Relaxed structures from a DFT study of F at the asymmetric 52.2° grain boundary (3 -4 0)/(2 -11 10) (Σ75) in fcc Cu

They can include metastable forms and reference structures, such as a clean host or a free molecule. Learned potentials proposed many of the starting structures, and made any amorphous part.

A form of the boundary (Cu249F16), relaxed in r2SCAN:
265
Lattice="9.1162 0 0.0011 2.1037 10.5187 0.0085 5.4835 1.8793 31.9054" pbc="T T T"
Cu 0 0 0
Cu 1.411 7.024 0.009
Cu 6.657 0.486 0.343
Cu 7.358 3.99 0.343
Cu 8.067 7.514 0.354
Cu 4.206 0.973 0.724
Cu 4.903 4.487 0.712
Cu 5.611 8.002 0.719
Cu 1.746 1.456 1.094
Cu 2.453 4.977 1.082
Cu 3.16 8.5 1.081
Cu 8.405 1.95 1.429
Cu 9.111 5.475 1.4
Cu 9.821 8.985 1.419
Cu 5.951 2.443 1.78
Cu 6.659 5.969 1.785
Cu 7.357 9.467 1.783
Cu 3.493 2.931 2.132
Cu 4.203 6.461 2.149
Cu 4.906 9.962 2.173
Cu 10.156 3.422 2.465
Cu 10.874 6.949 2.498
Cu 11.568 10.448 2.539
Cu 7.007 0.412 2.849
Cu 7.698 3.922 2.83
Cu 8.412 7.452 2.849
Cu 4.549 0.899 3.234
Cu 5.255 4.418 3.195
Cu 5.943 7.935 3.228
Cu 2.098 1.398 3.633
Cu 2.801 4.895 3.575
Cu 3.504 8.433 3.603
Cu 8.751 1.892 3.936
Cu 9.441 5.399 3.854
Cu 10.177 8.898 3.932
Cu 6.297 2.38 4.282
Cu 7.012 5.916 4.276
Cu 7.701 9.397 4.287
Cu 3.87 2.877 4.602
Cu 4.541 6.361 4.636
Cu 5.225 9.906 4.721
Cu 10.478 3.385 4.929
Cu 11.24 6.848 4.985
Cu 11.923 10.406 5.11
Cu 7.351 0.342 5.34
Cu 8.024 3.876 5.347
Cu 8.764 7.365 5.357
Cu 4.883 0.802 5.706
Cu 5.619 4.371 5.677
Cu 6.3 7.855 5.726
Cu 2.446 1.466 6.149
Cu 3.153 4.777 6.113
Cu 3.829 8.294 6.128
Cu 9.784 5.351 6.246
Cu 9.084 1.881 6.401
Cu 10.511 8.761 6.448
Cu 6.625 2.4 6.751
Cu 7.411 5.83 6.825
Cu 8.061 9.227 6.758
Cu 4.905 6.306 7.08
Cu 5.571 9.742 7.157
F 2.928 3.149 7.33
Cu 11.443 6.655 7.504
F 4.953 1.53 7.611
Cu 12.202 10.093 7.585
Cu 9.851 10.795 7.689
Cu 9.119 7.149 8.025
F 9.347 2.848 8.14
Cu 6.001 4.398 8.122
F 2.43 0.81 8.326
Cu 6.577 7.69 8.285
Cu 9.72 4.794 8.544
Cu 3.947 7.89 8.725
F 7.056 1.626 8.983
Cu 4.215 2.839 8.977
Cu 3.883 5.312 9.03
F 8.959 9.469 8.964
F 6.48 9.695 8.983
Cu 7.553 5.778 9.439
F 11.307 10.702 9.392
Cu 10.823 8.64 9.532
Cu 7.875 3.351 9.594
Cu 10.966 6.315 9.928
Cu 2.607 1.319 10.227
Cu 11.359 3.815 10.155
Cu 5.448 6.788 10.365
Cu 5.1 9.308 10.365
Cu 5.703 4.29 10.52
Cu 5.993 1.8 10.685
Cu 8.885 7.321 10.834
Cu 8.47 9.83 10.85
Cu 9.249 4.815 11.03
Cu 9.606 2.344 11.208
Cu 12.436 7.845 11.26
Cu 12.064 10.348 11.265
Cu 3.638 5.355 11.512
Cu 3.978 2.835 11.587
Cu 6.428 10.862 11.789
Cu 7.141 5.835 11.94
Cu 6.798 8.31 11.861
Cu 7.48 3.345 12.07
Cu 7.822 0.855 12.204
Cu 10.307 8.849 12.224
Cu 10.65 6.375 12.425
Cu 10.992 3.876 12.607
Cu 11.348 1.365 12.671
Cu 4.676 9.378 12.781
Cu 5.032 6.876 12.891
Cu 5.379 4.382 13.042
Cu 5.732 1.884 13.156
Cu 8.197 9.882 13.256
Cu 8.552 7.38 13.357
Cu 8.88 4.894 13.531
Cu 9.217 2.387 13.657
Cu 11.674 10.403 13.725
Cu 12.04 7.901 13.826
Cu 12.394 5.408 14.001
Cu 3.629 2.909 14.116
Cu 6.428 8.422 14.339
Cu 6.079 10.924 14.26
Cu 6.78 5.923 14.458
Cu 7.123 3.425 14.591
Cu 7.475 0.914 14.709
Cu 9.944 8.923 14.789
Cu 10.288 6.428 14.941
Cu 10.631 3.929 15.079
Cu 10.986 1.432 15.161
Cu 13.429 9.449 15.278
Cu 4.672 6.951 15.403
Cu 5.025 4.452 15.555
Cu 5.377 1.95 15.665
Cu 7.841 9.96 15.755
Cu 8.188 7.461 15.868
Cu 8.519 4.963 16.036
Cu 8.866 2.463 16.149
Cu 11.33 10.473 16.239
Cu 11.682 7.971 16.35
Cu 12.035 5.472 16.502
Cu 3.278 2.974 16.627
Cu 5.721 10.991 16.743
Cu 6.076 8.494 16.825
Cu 6.419 5.995 16.964
Cu 6.763 3.5 17.115
Cu 9.232 11.509 17.196
Cu 9.584 8.998 17.313
Cu 9.927 6.5 17.446
Cu 10.628 1.499 17.644
Cu 10.279 4.001 17.566
Cu 13.078 9.514 17.788
Cu 4.313 7.015 17.903
Cu 4.667 4.522 18.078
Cu 5.033 2.02 18.18
Cu 7.49 10.036 18.247
Cu 7.827 7.529 18.373
Cu 8.155 5.043 18.547
Cu 8.51 2.541 18.648
Cu 10.975 10.539 18.748
Cu 11.328 8.041 18.862
Cu 11.675 5.548 19.014
Cu 12.031 3.045 19.123
Cu 5.359 11.058 19.233
Cu 5.715 8.547 19.297
Cu 6.057 6.049 19.48
Cu 6.4 3.574 19.68
Cu 8.885 11.568 19.7
Cu 9.227 9.079 19.834
Cu 9.909 4.113 20.044
Cu 9.567 6.588 19.964
Cu 10.279 1.561 20.115
Cu 12.73 9.588 20.318
Cu 13.069 7.068 20.392
Cu 4.643 2.075 20.64
Cu 4.271 4.578 20.644
Cu 7.101 10.079 20.696
Cu 7.458 7.608 20.875
Cu 8.237 2.593 21.055
Cu 7.822 5.102 21.071
Cu 10.714 10.623 21.219
Cu 11.004 8.133 21.384
Cu 11.607 3.115 21.539
Cu 11.259 5.635 21.539
Cu 5.348 8.608 21.749
Cu 14.1 11.104 21.678
Cu 5.741 6.108 21.976
Cu 8.832 9.072 22.311
Cu 5.884 3.783 22.372
F 5.4 1.721 22.512
Cu 9.154 6.646 22.465
F 10.227 2.729 22.921
F 7.748 2.955 22.94
Cu 12.824 7.111 22.875
Cu 12.492 9.584 22.928
F 9.651 10.797 22.922
Cu 12.76 4.534 23.179
Cu 6.987 7.629 23.36
Cu 10.13 4.733 23.619
F 14.277 11.613 23.579
Cu 10.706 8.025 23.783
F 7.36 9.575 23.764
Cu 7.588 5.274 23.879
Cu 6.856 1.628 24.216
Cu 4.505 2.33 24.32
F 11.754 10.893 24.293
Cu 5.264 5.769 24.401
F 13.779 9.274 24.574
Cu 11.136 2.681 24.748
Cu 11.802 6.117 24.824
Cu 8.646 3.196 25.146
Cu 9.296 6.593 25.08
Cu 10.082 10.023 25.153
Cu 6.196 3.662 25.456
Cu 7.623 10.542 25.503
Cu 6.923 7.072 25.659
Cu 12.878 4.129 25.776
Cu 13.554 7.646 25.792
Cu 14.261 10.957 25.756
Cu 10.408 4.568 26.179
Cu 11.088 8.052 26.227
Cu 11.825 11.621 26.198
Cu 7.943 5.058 26.547
Cu 8.684 8.547 26.557
Cu 9.356 12.081 26.565
Cu 4.784 2.017 26.794
Cu 5.467 5.575 26.919
Cu 6.229 9.038 26.975
Cu 11.482 2.517 27.184
Cu 12.167 6.062 27.268
Cu 12.837 9.546 27.302
Cu 9.006 3.026 27.617
Cu 9.695 6.507 27.628
Cu 10.41 10.043 27.623
Cu 6.53 3.525 27.973
Cu 7.956 10.531 27.968
Cu 7.266 7.024 28.05
Cu 13.203 3.99 28.302
Cu 13.907 7.528 28.33
Cu 14.609 11.025 28.272
Cu 10.764 4.488 28.676
Cu 11.452 8.005 28.709
Cu 12.158 11.524 28.67
Cu 8.295 4.971 29.055
Cu 9.009 8.501 29.075
Cu 9.7 12.011 29.055
Cu 5.139 1.975 29.366
Cu 5.833 5.474 29.407
Cu 6.552 9.001 29.44
Cu 11.802 2.461 29.732
Cu 12.504 5.962 29.755
Cu 13.214 9.492 29.772
Cu 9.35 2.956 30.122
Cu 10.048 6.454 30.12
Cu 10.756 9.98 30.124
Cu 6.886 3.438 30.485
Cu 7.596 6.948 30.504
Cu 8.302 10.473 30.476
Cu 13.547 3.923 30.823
Cu 14.254 7.446 30.822
Cu 14.961 10.967 30.811
Cu 11.096 4.421 31.186
Cu 11.804 7.936 31.192
Cu 12.501 11.45 31.181
Cu 8.64 4.91 31.55
Cu 9.349 8.433 31.562
Cu 10.05 11.937 31.561
Cu 15.297 5.399 31.896

A form of the boundary (Cu247F16), relaxed in r2SCAN:
263
Lattice="9.1162 0 -0.0035 2.1037 10.5187 0.0044 5.4688 1.9351 31.6737" pbc="T T T"
Cu 0 0 0
Cu 1.41 7.025 0.005
Cu 6.657 0.488 0.352
Cu 7.356 3.989 0.355
Cu 8.067 7.513 0.365
Cu 4.204 0.974 0.716
Cu 4.904 4.486 0.708
Cu 5.613 8.003 0.715
Cu 1.747 1.459 1.078
Cu 2.45 4.98 1.077
Cu 3.159 8.498 1.064
Cu 8.404 1.949 1.445
Cu 9.107 5.474 1.402
Cu 9.82 8.99 1.431
Cu 5.952 2.441 1.799
Cu 6.66 5.967 1.796
Cu 7.36 9.472 1.798
Cu 3.491 2.935 2.118
Cu 4.205 6.46 2.141
Cu 4.905 9.962 2.161
Cu 10.149 3.421 2.463
Cu 10.869 6.955 2.485
Cu 11.57 10.45 2.522
Cu 7.007 0.416 2.864
Cu 7.692 3.914 2.852
Cu 8.41 7.46 2.86
Cu 4.545 0.901 3.228
Cu 5.253 4.414 3.198
Cu 5.951 7.942 3.231
Cu 2.092 1.403 3.607
Cu 2.796 4.897 3.562
Cu 3.507 8.434 3.578
Cu 9.427 5.404 3.847
Cu 10.177 8.912 3.94
Cu 8.743 1.882 3.964
Cu 6.298 2.359 4.33
Cu 7.007 5.918 4.29
Cu 7.715 9.417 4.324
Cu 3.857 2.876 4.586
Cu 4.543 6.374 4.627
Cu 5.219 9.914 4.703
Cu 10.464 3.392 4.919
Cu 11.236 6.854 4.951
Cu 11.915 10.406 5.083
Cu 7.376 0.334 5.403
Cu 8.005 3.854 5.381
Cu 8.743 7.401 5.37
Cu 4.871 0.803 5.698
Cu 5.61 4.346 5.671
Cu 6.303 7.899 5.735
Cu 2.422 1.456 6.112
Cu 3.15 4.793 6.087
Cu 3.806 8.332 6.113
Cu 9.764 5.372 6.206
Cu 9.067 1.859 6.421
Cu 10.495 8.757 6.423
Cu 6.639 2.322 6.831
Cu 7.398 5.844 6.805
Cu 8.073 9.293 6.829
Cu 4.903 6.334 7.048
Cu 5.516 9.747 7.174
F 2.904 3.149 7.275
Cu 11.424 6.665 7.445
Cu 12.056 10.165 7.543
F 4.874 1.487 7.582
Cu 9.102 7.157 8.015
F 9.408 2.838 8.097
Cu 5.974 4.4 8.072
F 2.42 0.793 8.26
Cu 6.562 7.714 8.272
Cu 9.701 4.804 8.485
F 9.007 9.586 8.62
Cu 3.901 7.935 8.658
F 7.07 1.701 8.759
Cu 4.191 2.857 8.902
Cu 3.851 5.325 8.957
F 6.542 9.737 8.984
F 11.307 10.721 9.308
Cu 7.521 5.77 9.378
Cu 10.726 8.713 9.409
Cu 7.874 3.336 9.508
Cu 10.944 6.364 9.844
Cu 2.586 1.347 10.143
Cu 11.34 3.84 10.076
Cu 5.407 6.805 10.285
Cu 5.076 9.327 10.273
Cu 5.683 4.31 10.45
Cu 6.006 1.818 10.497
Cu 8.458 9.843 10.566
Cu 8.854 7.35 10.709
Cu 9.227 4.832 10.944
Cu 9.591 2.36 11.11
Cu 12.048 10.375 11.148
Cu 12.397 7.883 11.151
Cu 3.612 5.382 11.428
Cu 3.978 2.851 11.487
Cu 6.798 8.34 11.734
Cu 6.444 10.89 11.655
Cu 7.12 5.859 11.853
Cu 7.788 0.868 12.044
Cu 7.459 3.36 11.969
Cu 10.262 8.879 12.069
Cu 10.623 6.396 12.322
Cu 10.977 3.892 12.514
Cu 11.344 1.385 12.566
Cu 4.668 9.411 12.671
Cu 5.015 6.912 12.785
Cu 5.724 1.909 13.028
Cu 5.36 4.41 12.953
Cu 8.193 9.903 13.085
Cu 8.535 7.399 13.244
Cu 8.86 4.911 13.428
Cu 9.194 2.4 13.547
Cu 11.648 10.425 13.593
Cu 12.015 7.931 13.696
Cu 12.376 5.434 13.899
Cu 3.619 2.931 14.017
Cu 6.08 10.95 14.137
Cu 6.423 8.452 14.213
Cu 6.762 5.949 14.355
Cu 7.105 3.446 14.49
Cu 7.454 0.933 14.577
Cu 9.922 8.947 14.651
Cu 10.271 6.448 14.825
Cu 10.969 1.451 15.048
Cu 10.612 3.945 14.975
Cu 13.415 9.476 15.149
Cu 4.658 6.981 15.283
Cu 5.01 4.476 15.458
Cu 5.368 1.975 15.558
Cu 7.833 9.986 15.626
Cu 8.174 7.485 15.748
Cu 8.502 4.984 15.923
Cu 8.843 2.483 16.045
Cu 11.309 10.495 16.114
Cu 11.666 7.994 16.214
Cu 12.019 5.489 16.388
Cu 3.261 2.994 16.522
Cu 5.708 11.018 16.623
Cu 6.065 8.524 16.697
Cu 6.406 6.021 16.847
Cu 6.754 3.523 17.021
Cu 9.223 11.536 17.094
Cu 9.572 9.024 17.182
Cu 9.914 6.521 17.317
Cu 10.597 1.52 17.535
Cu 10.254 4.017 17.458
Cu 13.057 9.539 17.654
Cu 4.301 7.036 17.773
Cu 4.662 4.538 17.975
Cu 5.029 2.044 18.078
Cu 7.483 10.07 18.125
Cu 7.816 7.559 18.243
Cu 8.142 5.071 18.428
Cu 8.484 2.567 18.586
Cu 10.952 10.56 18.644
Cu 11.317 8.059 18.719
Cu 11.662 5.558 18.886
Cu 12.009 3.058 19
Cu 5.332 11.085 19.106
Cu 5.7 8.578 19.158
Cu 6.054 6.073 19.349
Cu 6.414 3.591 19.603
Cu 8.889 11.601 19.627
Cu 9.217 9.109 19.702
Cu 9.557 6.61 19.818
Cu 9.878 4.13 19.937
Cu 10.232 1.58 20.016
Cu 13.065 7.087 20.243
Cu 12.699 9.618 20.184
Cu 4.628 2.094 20.523
Cu 4.279 4.586 20.52
Cu 7.085 10.109 20.562
Cu 7.45 7.638 20.727
Cu 7.823 5.12 20.962
Cu 8.218 2.626 21.105
Cu 10.993 8.16 21.222
Cu 10.671 10.652 21.174
Cu 11.601 3.142 21.398
Cu 11.269 5.664 21.386
Cu 14.09 11.122 21.529
Cu 5.336 8.629 21.596
Cu 5.733 6.106 21.828
Cu 8.802 9.134 22.164
Cu 5.951 3.756 22.263
Cu 9.155 6.699 22.293
F 5.37 1.748 22.364
F 10.134 2.733 22.687
Cu 12.825 7.144 22.714
Cu 12.486 9.612 22.769
F 9.607 10.769 22.913
Cu 12.776 4.535 23.013
F 7.67 2.883 23.051
Cu 6.975 7.666 23.187
Cu 10.114 4.756 23.399
F 14.257 11.677 23.411
Cu 10.703 8.069 23.599
F 7.268 9.632 23.574
Cu 7.575 5.313 23.657
Cu 4.621 2.304 24.128
F 11.802 10.982 24.089
Cu 5.253 5.805 24.226
F 13.773 9.32 24.397
Cu 11.161 2.723 24.498
Cu 11.773 6.136 24.623
Cu 8.603 3.177 24.842
Cu 10.038 10.147 24.841
Cu 9.279 6.625 24.866
Cu 6.181 3.712 25.249
Cu 7.61 10.61 25.25
Cu 6.913 7.097 25.465
Cu 12.871 4.138 25.558
Cu 13.526 7.676 25.585
Cu 14.254 11.013 25.559
Cu 10.373 4.57 25.936
Cu 11.067 8.124 26
Cu 11.806 11.667 25.973
Cu 7.196 1.617 26.264
Cu 7.934 5.068 26.302
Cu 8.672 8.615 26.291
Cu 4.761 2.063 26.588
Cu 5.441 5.616 26.721
Cu 6.213 9.078 26.752
Cu 11.458 2.555 26.968
Cu 12.133 6.096 27.045
Cu 12.82 9.593 27.086
Cu 8.962 3.052 27.348
Cu 10.378 10.11 27.342
Cu 9.669 6.552 27.381
Cu 6.5 3.558 27.731
Cu 7.934 10.587 27.707
Cu 7.25 7.065 27.825
Cu 13.169 4.036 28.094
Cu 13.881 7.572 28.109
Cu 14.585 11.067 28.064
Cu 10.726 4.527 28.441
Cu 12.131 11.568 28.443
Cu 11.423 8.056 28.474
Cu 8.267 5.009 28.811
Cu 8.984 8.555 28.82
Cu 9.669 12.053 28.808
Cu 5.107 2.019 29.149
Cu 5.807 5.515 29.186
Cu 6.528 9.048 29.209
Cu 11.772 2.507 29.511
Cu 12.471 6.009 29.531
Cu 13.186 9.535 29.553
Cu 9.317 2.998 29.874
Cu 10.017 6.502 29.876
Cu 10.725 10.029 29.873
Cu 6.857 3.48 30.24
Cu 8.272 10.52 30.226
Cu 7.569 6.995 30.269
Cu 13.518 3.971 30.608
Cu 14.227 7.49 30.595
Cu 14.93 11.011 30.594
Cu 11.064 4.467 30.957
Cu 11.772 7.983 30.964
Cu 12.472 11.495 30.955
Cu 8.61 4.956 31.307
Cu 9.32 8.48 31.316
Cu 10.02 11.981 31.32
Cu 15.266 5.444 31.666
